Relaxed structures: I-4 Ni3P(110) on P63/mcm Y5Si3(10-10)

4 cells of Ni3P(110) on 2 of Y5Si3(10-10), with [001] along [1-210]; the film is strained by +2.0% and −2.3% in the plane and +0.6% along its normal. The learned potential PET-MAD placed the film on the substrate, for up to three pairs of terminations. DFT then relaxed up to 6 Å on each side of the interface, with the rest of the substrate held and the rest of the film rigid, and the same atoms of each slab alone.

The interface (96 Ni, 32 P, 24 Si and 40 Y atoms), relaxed in r2SCAN+rVV10:
192
Lattice="0 8.4368 0 -12.7556 0 0 0 0 40.32" pbc="T T F"
Y -11.173 2.402 7.408
Y -4.795 2.402 7.408
Y -7.967 6.036 7.41
Y -1.589 6.036 7.41
Si -7.977 3.218 7.6
Si -1.599 3.218 7.6
Si -11.164 5.213 7.606
Si -4.786 5.213 7.606
Y -7.974 1.034 9.243
Y -1.597 1.034 9.243
Y -11.163 7.401 9.245
Y -4.786 7.401 9.245
Y -9.565 4.219 9.939
Y -6.377 4.215 9.941
Y -3.187 4.219 9.939
Y 0.001 4.215 9.941
Si -11.155 1.646 10.229
Si -4.778 1.646 10.229
Si -7.971 6.79 10.232
Si -1.593 6.79 10.232
Si -7.972 2.544 11.902
Si -1.594 2.544 11.902
Si -11.162 5.892 11.903
Si -4.784 5.892 11.903
Y -9.567 0 12.321
Y -6.378 0 12.321
Y -3.189 0 12.321
Y 0 0 12.321
Y -11.161 3.192 12.978
Y -4.783 3.192 12.978
Y -7.972 5.245 12.978
Y -1.594 5.245 12.978
Si -11.161 0.895 14.757
Si -4.783 0.895 14.757
Y -7.972 2.165 14.757
Y -1.594 2.165 14.757
Y -11.161 6.272 14.757
Y -4.783 6.272 14.757
Si -7.972 7.542 14.757
Si -1.594 7.542 14.757
Y -11.115 3.21 16.564
Y -4.705 3.177 16.582
Y -1.575 5.242 16.6
Y -7.93 5.258 16.552
Y -6.406 0.114 17.116
Y -9.576 8.424 17.1
Y -3.197 8.377 17.154
Y -0.01 0.133 17.258
Si -4.802 5.846 17.565
Si -11.258 5.878 17.635
Si -8.099 2.575 17.708
Si -1.729 2.551 17.696
Si -7.952 6.895 18.98
Si -10.989 1.692 19.116
Si -1.543 6.749 19.147
Si -4.764 1.64 19.16
Y -6.366 4.137 19.568
Y -0.053 4.089 19.675
Y -9.562 4.312 19.735
Y -3.17 4.366 19.826
Y -4.994 7.37 19.995
Y -11.008 7.467 20.074
Y -1.931 0.868 20.339
Y -7.931 1.074 20.513
Ni -7.981 6.788 21.184
Ni -5.118 1.542 21.51
Ni -1.559 6.582 21.475
Ni -7.91 4.544 22.05
Ni -5.469 5.547 22.027
Ni -11.765 3.478 22.083
Ni -10.283 1.404 22.24
Ni -1.501 2.674 22.173
Ni -10.255 5.662 22.246
P -6.119 3.382 22.326
P -12.509 5.609 22.335
Ni -3.857 3.627 22.366
Ni -11.864 7.69 22.398
P -6.221 7.812 22.398
Ni -3.878 7.854 22.429
P -12.511 1.411 22.453
P -9.538 7.79 22.61
P -3.337 5.768 22.673
P -9.68 3.539 22.769
P -3.324 1.532 22.878
Ni -1.497 0.255 23.149
Ni -7.905 2.329 23.163
Ni -1.525 4.729 23.228
Ni -7.836 6.696 23.503
Ni -5.232 2.419 24.064
Ni -6.515 4.625 24.223
Ni -11.559 4.684 24.17
Ni -5.243 6.748 24.167
Ni -6.574 0.433 24.27
Ni -11.523 0.523 24.288
Ni -0.122 2.627 24.312
Ni -0.213 6.762 24.323
Ni -8.947 0.435 24.495
Ni -2.586 6.778 24.538
Ni -2.519 2.607 24.629
Ni -8.925 4.685 24.576
Ni -10.278 6.809 24.615
Ni -10.201 2.573 24.669
Ni -3.889 4.673 24.666
Ni -3.83 0.438 24.758
Ni -7.515 2.485 25.547
Ni -1.16 0.397 25.57
Ni -1.14 4.616 25.591
Ni -7.473 6.676 25.753
P -5.606 3.628 25.884
P -5.597 7.87 25.945
P -12.059 1.559 26.003
P -12.004 5.762 25.951
P -2.865 5.622 26.434
P -9.249 7.745 26.405
P -2.857 1.411 26.491
Ni -5.205 1.555 26.524
P -9.223 3.513 26.453
Ni -11.552 3.655 26.524
Ni -5.183 5.736 26.539
Ni -11.569 7.853 26.543
Ni -7.41 0.445 26.89
Ni -9.869 1.399 26.857
Ni -1.038 2.567 26.912
Ni -3.491 3.52 26.879
Ni -7.385 4.607 26.896
Ni -9.857 5.635 26.852
Ni -1.035 6.767 26.891
Ni -3.468 7.707 26.902
Ni -11.937 1.393 28.2
Ni -5.559 3.502 28.2
Ni -11.937 5.612 28.2
Ni -5.559 7.721 28.2
Ni -1.66 0.444 28.256
Ni -8.038 2.553 28.256
Ni -1.66 4.662 28.256
Ni -8.038 6.772 28.256
Ni -3.877 1.531 28.568
Ni -10.255 3.641 28.568
Ni -3.877 5.75 28.568
Ni -10.255 7.859 28.568
P -6.197 1.404 28.651
P -12.575 3.513 28.651
P -6.197 5.622 28.651
P -12.575 7.732 28.651
P -9.817 1.55 29.166
P -3.439 3.66 29.166
P -9.817 5.769 29.166
P -3.439 7.878 29.166
Ni -7.923 0.385 29.509
Ni -1.545 2.494 29.509
Ni -7.923 4.603 29.509
Ni -1.545 6.712 29.509
Ni -5.214 0.428 30.411
Ni -11.592 2.538 30.411
Ni -5.214 4.647 30.411
Ni -11.592 6.756 30.411
Ni -0.12 0.422 30.548
Ni -6.498 2.532 30.548
Ni -0.12 4.641 30.548
Ni -6.498 6.75 30.548
Ni -2.523 0.418 30.842
Ni -8.9 2.527 30.842
Ni -2.523 4.636 30.842
Ni -8.9 6.746 30.842
Ni -10.22 0.399 30.882
Ni -3.842 2.509 30.882
Ni -10.22 4.618 30.882
Ni -3.842 6.727 30.882
Ni -7.612 0.319 31.873
Ni -1.234 2.428 31.873
Ni -7.612 4.537 31.873
Ni -1.234 6.646 31.873
P -5.77 1.405 32.397
P -12.148 3.514 32.397
P -5.77 5.623 32.397
P -12.148 7.732 32.397
Ni -11.56 1.409 32.696
Ni -5.182 3.518 32.696
Ni -11.56 5.628 32.696
Ni -5.182 7.737 32.696
P -9.349 1.342 32.786
P -2.971 3.451 32.786
P -9.349 5.561 32.786
P -2.971 7.67 32.786
Ni -1.169 0.385 32.948
Ni -7.547 2.494 32.948
Ni -1.169 4.604 32.948
Ni -7.547 6.713 32.948
Ni -3.647 1.335 32.957
Ni -10.024 3.444 32.957
Ni -3.647 5.553 32.957
Ni -10.024 7.662 32.957

The strained slab of I-4 Ni3P(110) alone (96 Ni and 32 P atoms), relaxed in r2SCAN+rVV10:
128
Lattice="0 8.4368 0 -12.7556 0 0 0 0 24" pbc="T T F"
Ni -7.883 0.43 6.594
Ni -5.4 1.377 6.598
Ni -1.504 2.539 6.594
Ni -11.778 3.486 6.598
Ni -7.883 4.648 6.594
Ni -5.401 5.595 6.598
Ni -1.505 6.758 6.595
Ni -11.778 7.704 6.598
P -12.466 1.378 6.745
P -6.088 3.488 6.745
P -12.466 5.597 6.745
P -6.088 7.707 6.745
Ni -10.261 1.436 6.861
Ni -3.884 3.546 6.861
Ni -10.261 5.654 6.861
Ni -3.884 7.764 6.86
P -3.273 1.432 7.119
P -9.651 3.541 7.12
P -3.274 5.651 7.12
P -9.651 7.759 7.119
Ni -1.443 0.352 7.664
Ni -7.82 2.461 7.664
Ni -1.444 4.57 7.664
Ni -7.82 6.68 7.663
Ni -11.586 0.437 8.667
Ni -6.515 0.453 8.701
Ni -5.209 2.546 8.667
Ni -0.137 2.563 8.702
Ni -11.586 4.655 8.667
Ni -6.514 4.672 8.702
Ni -5.208 6.765 8.666
Ni -0.137 6.781 8.702
Ni -8.923 0.451 8.985
Ni -2.545 2.56 8.985
Ni -8.923 4.669 8.985
Ni -2.545 6.779 8.986
Ni -3.853 0.458 9.114
Ni -10.231 2.567 9.114
Ni -3.853 4.676 9.114
Ni -10.231 6.785 9.114
Ni -1.144 0.396 10.035
Ni -7.522 2.506 10.035
Ni -1.144 4.615 10.035
Ni -7.522 6.724 10.034
P -12.021 1.562 10.392
P -5.643 3.671 10.392
P -12.02 5.78 10.392
P -5.643 7.889 10.392
P -2.866 1.424 10.867
P -9.244 3.533 10.867
P -2.866 5.642 10.867
P -9.244 7.751 10.867
Ni -5.192 1.547 10.984
Ni -11.57 3.657 10.984
Ni -5.192 5.766 10.984
Ni -11.57 7.875 10.984
Ni -7.412 0.452 11.341
Ni -9.851 1.41 11.315
Ni -1.035 2.561 11.341
Ni -3.474 3.519 11.315
Ni -7.412 4.671 11.341
Ni -9.851 5.628 11.315
Ni -1.034 6.78 11.341
Ni -3.474 7.738 11.315
Ni -11.932 1.415 12.634
Ni -5.554 3.524 12.634
Ni -11.932 5.633 12.634
Ni -5.554 7.743 12.634
Ni -1.655 0.466 12.69
Ni -8.033 2.575 12.69
Ni -1.655 4.684 12.69
Ni -8.033 6.793 12.69
Ni -3.872 1.553 13.002
Ni -10.249 3.662 13.002
Ni -3.872 5.771 13.002
Ni -10.249 7.881 13.002
P -6.192 1.426 13.086
P -12.57 3.535 13.086
P -6.192 5.644 13.086
P -12.57 7.753 13.086
P -9.812 1.572 13.6
P -3.434 3.681 13.6
P -9.812 5.791 13.6
P -3.434 7.9 13.6
Ni -7.918 0.406 13.943
Ni -1.54 2.515 13.943
Ni -7.918 4.625 13.943
Ni -1.54 6.734 13.943
Ni -5.209 0.45 14.845
Ni -11.587 2.559 14.845
Ni -5.209 4.668 14.845
Ni -11.587 6.778 14.845
Ni -0.115 0.444 14.982
Ni -6.493 2.553 14.982
Ni -0.115 4.662 14.982
Ni -6.493 6.772 14.982
Ni -10.215 0.421 15.316
Ni -2.518 0.44 15.276
Ni -8.895 2.549 15.276
Ni -3.837 2.53 15.316
Ni -10.215 4.639 15.316
Ni -2.518 4.658 15.276
Ni -3.837 6.749 15.316
Ni -8.895 6.767 15.276
Ni -7.607 0.341 16.307
Ni -1.229 2.45 16.307
Ni -7.607 4.559 16.307
Ni -1.229 6.668 16.307
P -5.765 1.426 16.831
P -12.143 3.536 16.831
P -5.765 5.645 16.831
P -12.143 7.754 16.831
Ni -11.555 1.431 17.13
Ni -5.177 3.54 17.13
Ni -11.555 5.649 17.13
Ni -5.177 7.759 17.13
P -9.344 1.364 17.22
P -2.966 3.473 17.22
P -9.344 5.582 17.22
P -2.966 7.691 17.22
Ni -1.164 0.407 17.382
Ni -3.642 1.356 17.391
Ni -7.542 2.516 17.382
Ni -10.019 3.466 17.391
Ni -1.164 4.625 17.382
Ni -3.642 5.575 17.391
Ni -7.542 6.735 17.382
Ni -10.019 7.684 17.391

The interface (96 Ni, 32 P, 24 Si and 40 Y atoms), relaxed in r2SCAN+rVV10:
192
Lattice="0 8.4368 0 -12.7556 0 0 0 0 40.32" pbc="T T F"
Si -7.964 2.404 7.457
Si -1.586 2.404 7.457
Si -11.147 6.027 7.459
Si -4.77 6.027 7.459
Y -9.567 0.005 7.867
Y -3.19 0.005 7.867
Y -6.379 8.428 7.867
Y -0.001 8.428 7.867
Y -11.176 3.236 8.298
Y -4.799 3.236 8.298
Y -7.991 5.195 8.296
Y -1.613 5.195 8.296
Si -11.165 0.955 10.225
Si -4.787 0.955 10.225
Si -7.978 7.477 10.224
Si -1.6 7.477 10.224
Y -7.975 2.166 10.257
Y -1.597 2.166 10.257
Y -11.162 6.266 10.257
Y -4.785 6.266 10.257
Y -11.165 3.198 12.011
Y -4.788 3.198 12.011
Y -7.971 5.238 12.01
Y -1.594 5.238 12.01
Y -9.567 0 12.666
Y -6.378 0 12.666
Y -3.189 0 12.666
Y 0 0 12.666
Si -7.972 2.557 13.109
Si -1.594 2.557 13.109
Si -11.161 5.88 13.109
Si -4.783 5.88 13.109
Si -11.161 1.662 14.659
Si -4.783 1.662 14.659
Si -7.972 6.775 14.659
Si -1.594 6.775 14.659
Y -9.567 4.218 15.101
Y -6.378 4.218 15.101
Y -3.189 4.218 15.101
Y 0 4.218 15.101
Y -8 1.055 15.741
Y -11.141 7.4 15.741
Y -4.763 7.397 15.743
Y -1.636 1.021 15.805
Y -11.218 2.062 17.462
Si -7.9 3.328 17.497
Si -1.416 3.252 17.541
Si -4.784 5.15 17.512
Si -11.289 5.153 17.506
Y -1.492 6.342 17.508
Y -7.863 6.494 17.533
Y -4.962 2.012 17.556
Y -11.22 7.425 19.441
Y -4.349 7.381 19.541
Y -8.164 1.109 19.563
Y -9.532 4.382 19.62
Y -1.4 1.034 19.744
Y -3.174 3.974 19.664
Y -6.336 4.418 19.919
Si -11.135 1.853 20.146
Y -12.714 4.179 20.154
Si -1.378 6.649 20.191
Si -5.328 1.601 20.367
Si -8.054 6.75 20.38
Ni -6.397 8.116 21.482
Ni -3.674 0.999 21.844
Ni -10.041 2.945 21.905
Ni -9.936 7.167 21.885
Ni -12.513 2.009 22.029
Ni -3.767 5.235 21.967
Ni -12.562 6.362 21.968
Ni -2.03 3.183 22.148
P -10.752 5.093 22.22
Ni -8.405 5.232 22.216
Ni -2.18 7.419 22.164
P -10.731 0.76 22.314
Ni -8.507 0.972 22.35
P -4.415 7.336 22.348
P -4.277 3.099 22.393
Ni -6.111 4.185 22.41
Ni -6.065 1.767 22.737
P -1.593 1.068 22.768
P -7.942 3.088 22.75
P -1.606 5.29 22.754
P -7.932 7.365 22.899
Ni -12.505 4.14 23.201
Ni -6.064 6.326 23.296
Ni -12.513 8.326 23.258
Ni -9.741 4.123 24.034
Ni -3.295 2.061 24.063
Ni -11.092 6.243 24.131
Ni -3.304 6.311 24.098
Ni -9.776 8.271 24.139
Ni -4.663 0.012 24.203
Ni -11.042 2.035 24.175
Ni -4.614 4.263 24.313
Ni -0.656 2.08 24.543
Ni -0.691 6.293 24.54
Ni -7.086 4.18 24.613
Ni -7.038 8.419 24.595
Ni -8.383 2.042 24.672
Ni -1.981 4.167 24.656
Ni -8.379 6.239 24.706
Ni -1.985 8.388 24.653
Ni -5.657 2.05 25.339
Ni -12.007 4.101 25.535
Ni -5.618 6.23 25.606
Ni -12.003 8.317 25.566
P -10.132 5.268 25.844
P -10.126 1.054 25.881
P -3.744 3.141 25.894
P -3.753 7.398 25.888
P -0.974 0.91 26.419
P -7.343 2.986 26.428
P -0.98 5.122 26.418
P -7.36 7.23 26.446
Ni -3.317 1.058 26.473
Ni -9.704 3.177 26.475
Ni -3.319 5.276 26.483
Ni -9.716 7.372 26.504
Ni -7.995 0.893 26.847
Ni -11.899 2.053 26.839
Ni -1.605 3.008 26.837
Ni -5.523 4.138 26.839
Ni -11.907 6.257 26.83
Ni -1.608 7.229 26.833
Ni -5.535 8.431 26.812
Ni -7.978 5.097 26.86
Ni -10.07 0.901 28.149
Ni -3.693 3.01 28.149
Ni -10.07 5.12 28.149
Ni -3.693 7.229 28.149
Ni -6.172 2.061 28.205
Ni -12.55 4.17 28.205
Ni -6.172 6.279 28.205
Ni -12.55 8.389 28.205
Ni -2.011 1.039 28.517
Ni -8.388 3.148 28.517
Ni -2.011 5.258 28.517
Ni -8.388 7.367 28.517
P -4.331 0.912 28.601
P -10.709 3.021 28.601
P -4.331 5.13 28.601
P -10.709 7.24 28.601
P -7.951 1.058 29.114
P -1.573 3.168 29.114
P -7.951 5.277 29.114
P -1.573 7.386 29.114
Ni -12.434 2.002 29.458
Ni -6.057 4.111 29.458
Ni -12.434 6.22 29.458
Ni -6.057 8.329 29.458
Ni -9.726 2.046 30.36
Ni -3.348 4.155 30.36
Ni -9.726 6.264 30.36
Ni -3.348 8.373 30.36
Ni -4.632 2.04 30.497
Ni -11.009 4.149 30.497
Ni -4.632 6.258 30.497
Ni -11.009 8.367 30.497
Ni -7.034 2.035 30.791
Ni -1.976 2.017 30.831
Ni -8.354 4.126 30.831
Ni -0.656 4.144 30.791
Ni -1.976 6.235 30.831
Ni -7.034 6.254 30.791
Ni -8.354 8.344 30.831
Ni -0.656 8.363 30.791
Ni -12.124 1.936 31.822
Ni -5.746 4.045 31.822
Ni -12.124 6.154 31.822
Ni -5.746 8.264 31.822
P -3.904 0.913 32.346
P -10.281 3.022 32.346
P -3.904 5.131 32.346
P -10.281 7.24 32.346
Ni -9.694 0.917 32.645
Ni -3.316 3.026 32.645
Ni -9.694 5.136 32.645
Ni -3.316 7.245 32.645
P -7.483 0.85 32.735
P -1.105 2.959 32.735
P -7.483 5.069 32.735
P -1.105 7.178 32.735
Ni -1.78 0.843 32.906
Ni -5.681 2.002 32.897
Ni -8.158 2.952 32.906
Ni -12.059 4.112 32.897
Ni -1.78 5.061 32.906
Ni -5.681 6.221 32.897
Ni -8.158 7.17 32.906
Ni -12.059 8.33 32.897

The interface (96 Ni, 32 P, 24 Si and 40 Y atoms), relaxed in r2SCAN+rVV10:
192
Lattice="0 8.4368 0 -12.7556 0 0 0 0 38.4" pbc="T T F"
Y -7.973 1.085 6.549
Y -1.595 1.085 6.549
Y -11.158 7.353 6.547
Y -4.78 7.353 6.547
Y -12.753 4.222 7.123
Y -9.56 4.218 7.116
Y -6.375 4.222 7.123
Y -3.182 4.218 7.116
Si -11.155 1.629 7.392
Si -4.778 1.629 7.392
Si -7.974 6.803 7.397
Si -1.596 6.803 7.397
Si -7.971 2.568 9.049
Si -1.594 2.568 9.049
Si -11.155 5.871 9.05
Si -4.777 5.871 9.05
Y -12.753 -0.001 9.49
Y -9.564 0.003 9.492
Y -6.375 -0.001 9.49
Y -3.186 0.003 9.492
Y -11.162 3.181 10.147
Y -4.784 3.181 10.147
Y -7.974 5.257 10.148
Y -1.596 5.257 10.148
Si -11.161 0.895 11.92
Si -4.783 0.895 11.92
Y -7.972 2.165 11.92
Y -1.594 2.165 11.92
Y -11.161 6.272 11.92
Y -4.783 6.272 11.92
Si -7.972 7.542 11.92
Si -1.594 7.542 11.92
Y -11.161 3.192 13.699
Y -4.783 3.192 13.699
Y -7.972 5.245 13.699
Y -1.594 5.245 13.699
Y -9.567 0 14.356
Y -6.378 0 14.356
Y -3.189 0 14.356
Y 0 0 14.356
Si -1.659 2.508 14.755
Si -8.001 2.561 14.824
Si -11.083 5.915 14.78
Si -4.859 5.909 14.788
Si -11.115 1.6 16.299
Si -4.734 1.672 16.402
Y -0.021 4.207 16.427
Si -1.586 6.841 16.357
Y -3.211 4.323 16.626
Si -7.963 6.861 16.557
Y -6.397 4.183 16.802
Y -9.568 4.29 16.896
Y -1.413 0.993 17.473
Y -7.856 1.12 17.526
Y -11.161 7.394 17.508
Y -4.853 7.474 17.481
Si -11.807 5.006 18.808
Si -1.108 3.431 18.925
Si -4.803 5.164 18.956
Y -11.068 2.128 19.077
Y -4.021 2.365 19.184
Si -8.13 3.345 19.337
Y -1.993 6.09 19.287
Y -8.065 6.517 19.664
Ni -9.947 4.572 19.893
Ni -5.429 6.885 20.452
Ni -8.432 1.441 20.618
Ni -12.326 0.396 20.838
Ni -6.195 2.634 20.784
Ni -12.399 4.584 20.912
P -6.562 0.35 20.974
Ni -1.999 3.663 21.008
Ni -10.803 6.814 20.964
Ni -1.998 8.081 21.036
Ni -4.337 0.648 21.228
Ni -4.234 4.79 21.155
P -0.231 2.43 21.326
P -6.437 4.916 21.328
P -0.226 6.808 21.368
Ni -10.582 2.701 21.536
P -10.174 0.463 21.552
Ni -8.297 3.808 21.771
P -3.727 6.975 21.8
P -3.87 2.731 21.878
P -10.225 4.923 21.965
Ni -8.321 7.899 22.14
Ni -1.95 5.761 22.22
Ni -2.023 1.584 22.291
Ni -5.681 7.829 22.878
Ni -6.948 1.571 23.012
Ni -5.63 3.671 22.979
Ni -11.985 1.51 23.081
Ni -12.005 5.77 23.055
Ni -0.523 3.691 23.184
Ni -6.939 5.838 23.201
Ni -0.567 7.94 23.223
Ni -9.313 1.575 23.453
Ni -10.609 7.882 23.525
Ni -2.894 3.728 23.58
Ni -4.243 5.786 23.618
Ni -9.247 5.85 23.605
Ni -2.934 7.954 23.582
Ni -4.288 1.555 23.664
Ni -10.618 3.698 23.744
Ni -7.913 3.629 24.323
Ni -7.877 7.856 24.483
Ni -1.492 1.523 24.577
Ni -1.51 5.736 24.56
P -6.02 0.585 24.744
P -5.998 4.77 24.831
P -12.366 2.673 24.859
P -12.381 6.897 24.858
P -9.613 0.413 25.331
Ni -11.937 0.545 25.44
P -3.247 2.525 25.406
Ni -5.604 2.689 25.442
P -9.576 4.619 25.442
P -3.254 6.747 25.401
Ni -5.592 6.932 25.396
Ni -11.983 4.803 25.47
Ni -7.79 1.579 25.747
Ni -3.883 0.414 25.82
Ni -10.23 2.482 25.823
Ni -1.412 3.673 25.822
Ni -3.877 4.633 25.81
Ni -7.762 5.775 25.793
Ni -10.25 6.753 25.79
Ni -1.411 7.893 25.826
Ni -5.958 0.41 27.112
Ni -12.336 2.519 27.112
Ni -5.958 4.629 27.112
Ni -12.336 6.738 27.112
Ni -2.059 1.57 27.168
Ni -8.437 3.679 27.168
Ni -2.059 5.789 27.168
Ni -8.437 7.898 27.168
Ni -10.654 0.548 27.48
Ni -4.276 2.658 27.48
Ni -10.654 4.767 27.48
Ni -4.276 6.876 27.48
P -0.219 0.421 27.564
P -6.597 2.53 27.564
P -0.219 4.639 27.564
P -6.597 6.749 27.564
P -3.839 0.567 28.078
P -10.216 2.677 28.078
P -3.839 4.786 28.078
P -10.216 6.895 28.078
Ni -8.322 1.511 28.421
Ni -1.944 3.62 28.421
Ni -8.322 5.729 28.421
Ni -1.944 7.838 28.421
Ni -5.614 1.555 29.323
Ni -11.991 3.664 29.323
Ni -5.614 5.773 29.323
Ni -11.991 7.882 29.323
Ni -0.519 1.549 29.46
Ni -6.897 3.658 29.46
Ni -0.519 5.767 29.46
Ni -6.897 7.876 29.46
Ni -10.619 1.526 29.794
Ni -2.922 1.544 29.754
Ni -4.242 3.635 29.794
Ni -9.3 3.654 29.754
Ni -10.619 5.744 29.794
Ni -2.922 5.763 29.754
Ni -9.3 7.872 29.754
Ni -4.242 7.853 29.794
Ni -8.011 1.445 30.785
Ni -1.634 3.554 30.785
Ni -8.011 5.663 30.785
Ni -1.634 7.773 30.785
P -12.547 0.422 31.309
P -6.169 2.531 31.309
P -12.547 4.64 31.309
P -6.169 6.749 31.309
Ni -5.581 0.426 31.608
Ni -11.959 2.535 31.608
Ni -5.581 4.645 31.608
Ni -11.959 6.754 31.608
P -3.371 0.359 31.698
P -9.749 2.468 31.698
P -3.371 4.578 31.698
P -9.749 6.687 31.698
Ni -10.424 0.352 31.869
Ni -1.569 1.511 31.86
Ni -4.046 2.461 31.869
Ni -7.947 3.621 31.86
Ni -10.424 4.57 31.869
Ni -1.569 5.73 31.86
Ni -4.046 6.679 31.869
Ni -7.947 7.839 31.86
